Relaxed surfaces of TaCsF6 (R-3m)

Miller indices refer to the conventional cell with roughly a = 5.8 Å, c = 15.6 Å. A slab's termination, or an adsorbate's site, needn't be the most stable one. Unless it was free, the lattice is the bulk crystal's, which may come from another functional.

A (01-12) slab (3 Cs, 18 F and 3 Ta atoms), relaxed in r2SCAN with the first 8 atoms held:
24
Lattice="5.7629 0 0 0 6.2979 0 0 0 27.3425" pbc="T T F"
F 1.538 4.155 12.427
F 4.225 4.155 12.427
F 2.881 0.148 12.939
Cs 0 1.537 13.671
Ta 2.881 4.686 13.671
F 2.881 2.926 14.403
F 1.538 5.216 14.915
F 4.225 5.216 14.915
F 1.378 0.39 8.224
F 4.385 0.39 8.224
F 0 2.726 8.56
Ta 0 0.998 9.374
Cs 2.881 4.157 9.52
F 0 5.58 10.218
F 1.323 1.603 10.62
F 4.44 1.603 10.62
F 1.323 1.47 16.722
F 4.44 1.47 16.722
F 0 3.791 17.124
Cs 2.881 5.214 17.823
Ta 0 2.076 17.968
F 0 0.347 18.782
F 1.378 2.684 19.119
F 4.385 2.684 19.119

A (11-26) slab (6 Cs, 36 F and 6 Ta atoms), relaxed in r2SCAN with the first 18 atoms held:
48
Lattice="8.5366 0 0 -3.8904 9.1922 0 0 0 29.631" pbc="T T F"
F 7.456 1.471 12.688
F 0.969 7.514 13.024
F 5.642 3.23 13.601
F 3.566 7.771 13.734
Cs -2.001 6.379 13.836
Ta 2.267 6.379 13.836
F 0.969 4.987 13.937
F 2.783 0.336 14.07
F 3.566 5.244 14.648
F 0.969 2.095 14.983
F 1.752 7.003 15.561
F 3.566 2.351 15.694
Ta 2.267 0.96 15.795
Cs 6.536 0.96 15.795
F -2.921 8.76 15.897
F -1.107 4.108 16.03
F -0.325 9.017 16.607
F 5.615 5.868 16.943
F -1.979 8.1 7.738
F 0.529 0.405 9.581
Ta -2.073 8.183 9.607
F 3.182 0.342 9.679
F 5.036 6.927 9.655
F -0.701 6.876 9.816
Cs 2.167 8.147 10.074
F 6.631 1.946 10.159
F 4.752 3.674 11.132
F -2.181 8.292 11.535
F -1.102 4.003 11.746
Cs 1.863 2.395 11.864
Ta 6.136 2.611 11.866
F 4.898 1.165 12.039
F 2.772 5.775 12.095
F 1.763 1.564 17.536
F -0.363 6.173 17.592
Ta -1.601 4.728 17.765
Cs 2.672 4.944 17.767
F 5.637 3.336 17.885
F 2.826 8.239 18.096
F -0.217 3.665 18.499
F -2.096 5.393 19.472
Cs -1.522 8.384 19.557
F 5.236 0.463 19.815
F 8.035 0.412 19.976
F 4.006 6.934 20.05
F 1.353 6.997 19.952
Ta 2.717 8.348 20.024
F 2.623 8.431 21.893

A (11-20) slab (4 Cs, 24 F and 4 Ta atoms), relaxed in r2SCAN:
32
Lattice="6.2979 0 0 1.0245 8.4749 0 0 0 27.7114" pbc="T T F"
F 3.172 2.932 8.175
F 4.15 5.543 8.175
Ta 3.661 4.237 9.461
F 5.399 3.47 9.567
F 1.923 5.005 9.567
Cs 3.149 0 9.758
F 3.087 3.018 10.836
F 4.236 5.457 10.836
F 0.548 1.206 11.09
F 6.775 7.269 11.09
Cs 0.512 4.237 12.271
Ta 0 0 12.473
F 4.548 0.756 12.462
F 2.775 7.719 12.462
F 0.549 1.256 13.784
F 6.773 7.219 13.784
F 3.112 2.981 13.928
F 4.21 5.494 13.928
F 5.411 3.482 15.249
Ta 3.661 4.237 15.239
F 1.911 4.993 15.249
Cs 3.149 0 15.44
F 3.114 3.031 16.622
F 4.209 5.444 16.622
F 0.575 1.219 16.875
F 6.748 7.256 16.875
Cs 0.512 4.237 17.954
F 4.56 0.767 18.144
F 2.763 7.708 18.144
Ta 0 0 18.25
F 0.489 1.306 19.536
F 6.834 7.169 19.536

A (10-14) slab (4 Cs, 24 F and 4 Ta atoms), relaxed in r2SCAN with the first 14 atoms held:
32
Lattice="5.7629 0 0 0 8.5366 0 0 0 29.4289" pbc="T T F"
F 1.538 5.189 12.774
F 4.225 5.189 12.774
Ta 2.881 3.89 13.151
Cs 2.881 8.159 13.151
F 1.538 2.592 13.529
F 4.225 2.592 13.529
F 0 7.265 14.442
F 2.881 4.406 14.987
F 1.344 0.543 15.9
F 4.419 0.543 15.9
Cs 0 3.513 16.278
Ta 0 7.781 16.278
F 1.344 6.482 16.655
F 4.419 6.482 16.655
F 0 7.998 8.171
F 1.316 1.272 9.782
F 4.446 1.272 9.782
Ta 0 8.453 9.996
Cs 0 4.197 10.203
F 1.341 7.124 10.341
F 4.422 7.124 10.341
F 2.881 3.419 11.298
F 0 0.276 11.891
F 2.881 2.859 17.538
F 0 8.252 18.131
F 1.541 4.547 19.088
F 4.222 4.547 19.088
Cs 2.881 7.474 19.226
Ta 2.881 3.218 19.433
F 1.565 1.863 19.646
F 4.198 1.863 19.646
F 2.881 3.673 21.258
